Relaxed structures: amorphous In59Si22Sn19 oxide

A learned potential made each cell by melting and quenching, and DFT then relaxed it at 0 K.

A cell of the glass, with its volume free (In22O63Si8Sn7), relaxed in r2SCAN+rVV10:
100
Lattice="10.7447 0 0 0 10.7447 0 0 0 10.7447" pbc="T T T"
O 7.932 3.744 0.114
O 1.979 4.739 0.165
O 2.424 9.596 0.221
O 1.149 7.278 0.333
O 7.989 9.08 0.349
O 4.165 2.492 0.565
O 5.467 4.88 0.604
O 5.165 9.284 0.613
In 8.742 0.304 0.755
O 6.671 0.85 0.826
In 0.436 3.313 0.814
O 10.572 9.951 0.785
O 1.781 1.692 1.443
In 3.624 5.387 1.409
In 7.406 5.442 1.366
Si 5.686 10.455 1.574
O 9.912 1.824 1.703
In 2.343 8.304 1.857
O 9.268 6.717 2.095
O 4.426 0.421 2.385
Sn 3.535 2.294 2.434
In 8.072 8.404 2.425
O 10.658 4.468 2.542
In 0.431 0.139 2.689
O 3.641 7.001 2.686
O 6.512 9.764 2.8
O 2.759 4.151 2.93
O 7.68 4.352 3.027
O 6.69 6.864 3.038
O 9.084 10.17 2.982
Si 10.289 5.95 3.089
In 9.14 2.997 3.216
O 2.088 9.761 3.269
O 0.856 6.937 3.426
O 5.112 3.161 3.465
O 7.524 1.781 3.627
O 2.736 1.826 4.217
In 4.844 7.158 4.324
Si 6.232 2.467 4.407
In 3.797 10.604 4.476
In 7.507 5.613 4.638
O 9.595 5.718 4.572
In 7.507 10.585 4.551
O 0.318 0.392 4.879
O 5.67 1.047 5.045
O 10.182 2.911 5.037
Sn 2.991 3.708 5.017
Si 1.094 7.397 5.015
O 5.103 9.053 5.08
O 3.818 5.535 5.431
O 6.834 3.591 5.483
O 2.471 8.156 5.504
O 10.649 8.403 5.459
O 7.933 8.79 5.665
Si 10.249 1.451 5.757
O 6.211 6.525 5.919
O 1.13 6.123 6.001
O 8.715 0.944 6.072
O 3.15 0.073 6.443
O 4.279 2.992 6.374
In 10.377 4.634 6.367
O 1.578 3.698 6.559
In 1.364 9.916 6.6
In 5.449 4.647 6.798
In 6.169 8.783 6.892
Sn 9.303 8.103 6.998
O 0.241 1.417 7.211
O 9.212 6.116 7.329
In 2.808 6.853 7.289
O 6.486 0.102 7.404
In 4.578 1.209 7.523
O 9.019 3.324 7.674
Sn 7.791 1.623 7.774
O 10.489 9.47 7.863
O 3.806 5.215 8.225
O 4.808 7.842 8.19
O 6.632 5.088 8.395
O 7.75 8.412 8.398
Sn 2.237 3.926 8.464
O 2.165 8.532 8.507
O 6.177 2.41 8.616
O 1.23 5.736 8.683
Si 10.725 1.459 8.817
O 3.182 2.307 8.812
In 8.574 4.834 9.104
O 4.231 10.738 9.231
O 9.171 1.074 9.278
O 1.022 0.365 9.395
O 0.537 2.881 9.413
In 5.384 6.139 9.566
O 9.848 7.735 9.653
Sn 3.94 8.871 9.769
Si 8.275 8.022 9.904
Sn 0.631 9.094 9.86
Si 0.874 5.882 10.295
In 2.827 1.009 10.415
O 7.499 6.651 10.361
O 10.211 5.102 10.531
O 3.826 7.009 10.603
In 6.097 2.796 10.68

A cell of the glass, with its volume free (In22O63Si8Sn7), relaxed in r2SCAN+rVV10:
100
Lattice="11.0025 0 0 0 11.0025 0 0 0 11.0025" pbc="T T T"
In 10.443 4.433 0.005
O 4.038 4.809 0.116
O 2.897 2.218 0.228
O 6.529 3.387 0.415
Sn 6.147 8.433 0.356
O 0.643 0.593 0.586
In 8.436 10.531 0.637
Sn 3.089 8.25 0.781
Si 2.659 5.065 0.885
O 9.438 5.971 1.121
O 6.379 10.415 1.089
Sn 0.372 9.717 1.203
O 7.936 8.323 1.391
O 2.408 6.561 1.458
O 4.832 7.996 1.73
O 10.375 3.431 1.767
Si 9.105 7.366 1.949
Si 6.712 3.14 2.004
O 2.16 9.441 2.147
O 7.087 1.549 2.222
In 3.463 2.257 2.203
O 2.499 4.162 2.281
O 10.475 8.264 2.306
O 9.742 10.922 2.278
In 0.162 1.627 2.415
Si 6.145 0.2 2.489
O 4.596 0.526 2.755
O 5.265 3.327 2.798
O 7.738 4.076 2.792
Sn 9.637 4.827 3.028
O 1.997 1.311 3.309
O 0.4 5.858 3.353
O 8.81 6.696 3.395
O 6.948 10.483 3.707
In 2.911 10.467 3.945
In 8.738 0.481 4.228
O 10.087 2.004 4.163
In 2.155 5.206 4.185
In 0.215 7.806 4.278
O 6.489 6.224 4.529
O 4.601 9.341 4.528
In 5.638 4.326 4.601
O 1.164 9.669 4.852
O 9.591 4.639 4.994
O 3.985 5.713 5.003
In 5.056 7.535 5.259
O 7.161 1.314 5.51
In 8.223 6.083 5.543
O 3.702 0.622 5.649
O 1.721 3.716 5.56
O 1.592 6.875 5.556
In 5.745 10.716 5.617
O 9.664 7.762 5.669
In 10.698 3.138 5.855
O 9.598 10.421 5.871
O 7.135 3.93 6.073
O 7.317 8.885 6.127
O 4.481 3.361 6.15
Si 8.922 9.031 6.367
Sn 2.843 2.229 6.451
O 0.891 1.598 6.722
Si 7.465 2.461 6.656
In 0.818 10.526 6.731
O 3.398 8.365 6.894
O 9.083 2.354 7.037
Si 2.11 7.391 6.993
O 5.608 6.875 7.197
In 4.477 5.143 7.324
O 10.674 4.766 7.6
O 8.32 6.222 7.644
O 0.97 8.399 7.646
O 5.685 10.23 7.684
O 2.548 6.058 7.893
O 6.744 1.967 8.007
O 9.06 8.877 8.005
O 2.459 0.12 8.228
In 7.005 8 8.235
O 2.862 2.978 8.398
Si 9.574 5.624 8.457
In 3.832 9.681 8.468
In 1.427 4.434 8.672
O 10.9 10.748 8.693
In 9.751 1.494 8.786
O 5.518 4.268 8.841
Sn 6.514 0.384 9.173
Sn 10.748 8.701 9.218
O 10.418 6.689 9.356
O 0.176 2.745 9.63
O 8.901 4.573 9.581
O 7.048 9.505 9.828
O 4.836 0.915 9.948
In 1.721 1.186 9.86
In 4.456 2.972 10.047
O 8.255 0.949 10.106
O 6.746 6.961 10.12
In 6.882 4.965 10.153
O 4.304 8.711 10.228
O 1.412 8.804 10.631
O 1.44 4.873 10.75
O 9.88 9.277 10.895

A cell of the glass, with its volume free (In22O63Si8Sn7), relaxed in r2SCAN+rVV10:
100
Lattice="10.8836 0 0 0 10.8836 0 0 0 10.8836" pbc="T T T"
O 8.573 3.518 0.24
O 6.654 5.248 0.214
Si 8.864 1.904 0.265
O 3.49 9.456 0.276
O 3.98 3.513 0.383
O 8.967 9.717 0.389
In 5.549 1.691 0.606
In 1.997 0.27 0.738
In 10.458 8.286 0.652
O 1.477 4.194 0.838
O 1.011 6.852 0.953
O 6.504 7.937 1.073
O 7.607 1.276 1.203
O 10.067 1.395 1.231
Sn 5.363 9.537 1.241
Si 2.746 3.321 1.483
In 4.959 5.181 1.501
O 3.665 6.806 1.635
O 2.319 1.872 1.921
Sn 7.863 4.457 1.903
O 0.769 9.881 1.869
O 6.058 3.324 2.053
Sn 8.904 10.774 2.075
O 4.94 0.42 2.153
O 9.504 5.553 2.453
In 0.812 5.693 2.555
O 3.321 4.279 2.672
O 9.671 8.329 2.676
O 7.146 9.867 2.819
O 6.478 5.925 2.853
O 4.276 8.924 2.939
In 7.673 7.804 2.958
Si 3.419 7.558 3.077
O 1.85 7.755 3.421
Sn 0.337 9.145 3.704
O 8.118 3.661 3.778
O 9.781 10.756 3.868
In 6.165 2.915 4.134
In 5.329 10.478 4.11
O 3.955 6.585 4.276
O 1.197 4.853 4.369
In 9.263 5.342 4.58
O 3.925 2.36 4.802
In 3.22 4.356 4.8
O 7.798 6.773 4.87
Sn 5.855 6.394 4.962
O 5.835 8.627 5.018
O 6.599 1.087 5.095
O 10.593 6.991 5.146
O 5.368 4.489 5.187
O 3.555 10.796 5.304
In 8.595 0.233 5.581
O 0.813 9.447 5.599
O 8.372 9.095 5.908
Si 3.309 1.415 5.975
O 9.941 4.425 6.249
O 9.691 1.72 6.366
In 0.943 5.762 6.403
In 2.816 9.158 6.386
O 1.819 1.705 6.475
In 10.098 8.34 6.694
O 2.764 4.736 6.841
O 5.622 6.828 6.927
Sn 6.538 8.793 6.915
Si 9.285 3.152 7.036
O 2.501 7.279 7.083
O 7.64 3.248 7.227
O 4.255 1.612 7.352
In 6.318 1.658 7.382
O 4.731 9.503 7.442
O 7.286 10.781 7.482
Sn 3.946 6.122 7.987
O 10.534 6.745 7.977
In 0.649 1.817 8.152
O 10.29 9.837 8.205
O 2.195 10.093 8.159
O 10.071 3.171 8.43
O 5.042 4.549 8.584
O 7.491 8.414 8.627
O 8.227 5.587 8.697
Si 0.815 9.928 9.014
In 3.861 2.918 9.113
Si 9.675 6.117 9.23
In 4.19 10.245 9.244
O 1.786 3.245 9.293
In 7.104 4.023 9.31
In 8.111 10.274 9.439
O 6.013 2.272 9.479
O 2.439 5.704 9.61
O 4.597 7.312 9.566
O 8.715 1.33 9.66
O 0.776 0.47 9.829
O 10.717 5.098 9.938
O 1.03 8.695 10.019
Si 1.336 4.599 10.1
In 6.855 7.106 10.07
O 3.641 1.095 10.271
O 9.144 7.123 10.399
O 6.035 10.408 10.399
In 2.704 7.502 10.72

A cell of the glass, with its volume free (In22O65Si9Sn7), relaxed in r2SCAN+rVV10:
103
Lattice="10.9003 0 0 0 10.9003 0 0 0 10.9003" pbc="T T T"
O 6.729 10.472 0.14
O 1.426 0.812 0.162
O 9.416 0.838 0.228
O 6.416 3.255 0.158
O 10.804 9.535 0.364
O 4.29 10.789 0.614
O 0.664 6.821 0.682
O 6.149 5.692 0.933
In 3.359 1.642 1.012
O 8.202 8.178 0.986
O 2.179 4.737 1.084
In 10.708 4.826 1.446
Si 6.049 4.162 1.462
In 2.772 6.827 1.628
In 0.028 0.956 1.743
In 10.229 7.984 1.833
In 5.686 9.665 1.884
O 4.693 3.403 2.018
O 10.204 2.966 2.318
O 2.104 2.286 2.474
O 7.287 3.843 2.49
O 9.471 6.1 2.621
O 4.028 8.463 2.642
Sn 2.96 4.072 2.941
O 4.008 5.79 2.976
O 1.193 10.674 2.961
O 1.438 7.705 3.156
O 9.468 0.869 3.41
O 1.26 5.136 3.44
O 6.595 10.633 3.397
O 9.346 8.68 3.547
O 3.759 0.128 3.744
Sn 2.501 9.388 3.725
Si 9.89 2.394 3.805
O 6.787 7.754 4.027
Si 7.322 3.724 4.097
Sn 8.611 6.903 4.275
Si 1.271 6.47 4.377
In 4.916 6.989 4.39
In 8.431 10.285 4.434
In 2.12 1.292 4.484
O 6.149 2.709 4.536
O 8.74 3.141 4.636
O 0.307 2.414 4.714
O 3.225 3.244 4.747
O 7.278 5.199 4.77
O 10.724 6.809 5.003
In 5.323 10.893 5.114
O 2.615 6.807 5.258
O 1.889 9.934 5.504
O 4.565 8.833 5.66
Sn 4.857 3.238 5.925
O 7.173 0.073 6.048
O 4.867 5.366 6.002
O 9.514 9.592 6.166
O 1.108 4.932 6.331
O 8.583 6.807 6.383
O 4.345 1.334 6.474
O 1.783 1.386 6.579
In 0.341 3.088 6.726
In 6.893 5.591 6.935
In 2.984 5.581 7.049
In 0.477 9.904 6.962
In 10.541 6.335 7.065
O 6.503 3.404 7.229
O 6.321 7.637 7.174
Si 4.952 8.505 7.206
O 9.813 1.764 7.371
In 7.742 1.459 7.522
In 8.077 8.859 7.474
O 3.645 3.351 7.622
Si 2.963 1.759 7.667
O 0.559 7.97 7.899
O 5.361 9.838 7.996
O 3.869 7.627 8.102
O 9.883 4.675 8.155
O 1.527 2.596 8.592
O 8.242 10.621 8.671
O 3.354 0.728 8.857
O 4.773 5.448 8.856
O 1.846 5.56 8.864
O 0.349 10.695 8.935
O 7.41 5.259 9.008
O 6.159 1.494 9.136
In 5.409 3.511 9.18
O 8.625 7.851 9.259
In 10.517 1.785 9.409
Si 8.846 4.486 9.382
O 8.575 2.875 9.48
Si 4.553 6.901 9.516
Sn 5.016 10.816 9.633
In 1.412 7.436 9.706
O 5.826 7.737 10.045
Sn 1.989 3.983 10.055
O 2.304 9.259 10.141
Si 1.102 10.271 10.335
O 3.693 3.014 10.377
In 8.75 9.662 10.436
Sn 7.52 6.726 10.648
O 3.383 6.935 10.602
O 0.167 3.476 10.675
O 9.075 5.289 10.808
In 7.528 1.579 10.866

A cell of the glass, with its volume free (In22O63Si8Sn7), relaxed in r2SCAN+rVV10:
100
Lattice="10.9023 0 0 0 10.9023 0 0 0 10.9023" pbc="T T T"
O 4.754 10.097 0.102
O 0.607 8.448 0.234
O 2.195 6.028 0.287
O 7.178 0.899 0.375
O 8.944 2.85 0.431
In 9.352 8.653 0.409
In 1.763 3.53 0.534
In 1.229 10.678 0.748
O 9.662 6.595 0.762
O 4.634 7.095 0.763
In 8.782 4.778 0.988
Sn 6.41 10.066 1.128
In 5.224 2.367 1.18
In 9.077 1.024 1.442
Sn 0.635 6.747 1.405
O 0.302 4.617 1.546
O 7.095 6.061 1.455
O 3.347 3.334 2.018
O 8.276 9.771 1.966
O 2.422 9.679 2.2
O 10.814 0.273 2.302
O 5.442 0.643 2.319
O 6.413 3.486 2.563
O 10.515 8.218 2.575
In 5.602 6.799 2.676
O 5.456 8.962 2.803
O 9.063 4.034 2.97
O 1.57 6.23 3.097
Sn 4.027 10.433 3.134
O 2.855 1.142 3.341
Si 3.011 2.721 3.523
Si 7.697 3.322 3.481
O 8.1 1.693 3.559
In 0.792 9.683 3.6
In 0.064 4.631 3.664
In 8.73 8.554 3.699
O 4.138 6.27 3.979
O 1.588 3.323 4.16
O 7.169 7.174 4.162
Si 2.624 6.705 4.267
O 2.332 8.302 4.483
O 7.476 10.126 4.593
O 4.039 3.114 4.757
O 9.883 6.059 4.794
Si 7.843 0.771 4.934
O 7.516 4.041 4.951
O 10.216 8.884 5.163
O 4.47 10.448 5.191
O 1.32 10.795 5.364
O 6.491 1.471 5.576
O 1.979 5.912 5.552
In 6.08 8.853 5.555
O 9.245 0.84 5.719
Sn 8.02 6.035 5.729
In 5.736 3.627 6.009
In 2.386 3.701 6.162
In 2.77 9.447 6.208
In 0.219 6.905 6.322
O 4.349 8.045 6.439
Sn 10.576 10.44 6.439
O 7.767 7.955 6.481
O 6.421 5.469 6.752
Sn 5.053 0.775 6.918
O 0.646 4.013 7.163
O 4.041 4.515 7.156
O 0.934 8.797 7.197
O 9.341 5.851 7.311
O 3.108 2.044 7.408
In 4.715 6.407 7.565
O 6.192 10.135 7.617
O 5.812 2.412 7.879
O 3.584 10.56 7.855
O 0.375 0.707 8.142
O 9.353 10.097 8.062
O 1.23 6.361 8.195
In 7.769 8.763 8.391
Si 0.904 4.784 8.552
O 8.917 1.724 8.68
O 5.951 7.632 8.777
Si 9.289 5.954 8.949
Si 9.85 0.486 9.002
Sn 2.256 1.127 9.046
In 4.321 3.498 9.04
O 9.483 7.574 9.189
In 1.211 8.301 9.183
In 4.685 9.341 9.175
O 2.055 3.992 9.395
O 3.246 7.772 9.443
O 10.472 4.946 9.492
O 4.443 5.561 9.65
O 7.969 5.326 9.664
In 7.491 2.484 9.813
O 2.048 10.197 9.818
O 3.718 1.951 10.28
O 5.926 3.553 10.524
In 6.432 6.52 10.487
O 9.911 10.754 10.521
Si 3.558 6.612 10.565
O 7.365 8.751 10.591
O 1.099 1.7 10.716

A cell of the glass, with its volume free (In22O63Si8Sn7), relaxed in r2SCAN+rVV10:
100
Lattice="10.9151 0 0 0 10.9151 0 0 0 10.9151" pbc="T T T"
In 10.798 7.036 0.179
O 2.575 10.73 0.176
In 7.588 4.537 0.32
O 8.454 2.568 0.361
In 7.817 9.457 0.449
In 6.587 1.498 0.511
In 2.198 1.747 0.714
O 1.176 8.583 0.728
In 4.312 9.594 0.721
O 0.4 3.128 1.003
O 9.217 8.123 1.084
O 5.914 3.393 1.243
O 3.303 4.232 1.246
O 6.134 8.662 1.229
O 3.735 7.311 1.294
Sn 9.91 1.683 1.574
In 5.791 6.738 1.666
O 5.79 0.184 1.882
O 8.68 0.014 1.961
O 3.805 1.885 2.047
Si 4.489 3.384 2.048
O 10.587 5.973 1.999
O 7.608 5.793 2.07
In 1.304 4.741 2.155
O 0.886 0.906 2.428
In 1.239 9.738 2.4
Sn 9.042 7.022 2.719
O 3.482 9.753 2.794
O 9.173 2.639 3.121
In 3.228 7.552 3.449
Si 8.837 10.183 3.409
Sn 4.663 0.329 3.529
O 4.71 3.964 3.499
O 7.991 8.77 3.475
O 5.096 6.608 3.641
O 10.373 9.794 3.646
O 1.458 3.321 3.8
O 2.373 5.61 3.835
O 1.383 8.209 3.785
O 9.788 6.781 4.5
In 1.343 1.354 4.6
O 8.319 0.103 4.715
O 3.544 1.409 4.758
Si 1.891 4.463 4.864
O 6.638 2.152 5.042
Sn 8.751 2.216 5.003
O 5.59 10.377 5.119
Si 5.245 6.626 5.267
In 0.038 8.494 5.34
In 4.897 3.3 5.372
O 6.749 7.221 5.451
O 10.554 1.809 5.649
O 3.944 7.575 5.598
In 7.299 9.198 5.575
O 0.614 4.935 5.718
O 1.155 10.323 5.803
O 8.434 4.036 5.874
In 8.453 6.088 5.869
O 2.907 3.884 6.043
O 5.267 5.281 6.2
O 9.089 8.405 6.488
In 6.321 0.868 6.654
O 1.241 7.256 6.845
Si 0.607 5.78 7.09
O 2.004 1.449 7.158
Si 1.295 10.903 7.311
O 5.015 2.313 7.417
O 8.154 1.689 7.52
O 9.971 5.869 7.501
In 3.176 8.08 7.49
O 6.879 10.047 7.562
O 5.376 8.021 7.796
Sn 2.522 3.182 7.948
In 8.435 3.928 7.947
O 7.564 5.936 7.905
O 1.254 4.774 8.236
O 2.2 9.811 8.18
O 10.842 10.909 8.237
In 5.55 5.97 8.442
In 8.969 7.561 8.429
Si 6.141 9.127 8.72
O 10.037 2.925 8.833
O 3.52 6.576 8.85
O 4.114 4.033 8.928
Si 5.301 2.868 8.965
Sn 9.312 1.053 9.104
O 6.715 3.661 9.164
O 10.612 8.227 9.403
O 7.393 8.382 9.505
O 5.119 9.813 9.722
O 1.804 2.714 9.764
O 5.06 1.731 10.032
In 0.927 9.879 10.021
O 7.778 0.202 10.106
Sn 0.217 4.044 10.064
O 9.462 5.258 10.27
O 5.772 5.779 10.644
In 3.469 5.793 10.723
O 10.53 0.649 10.768
O 1.366 5.504 10.905
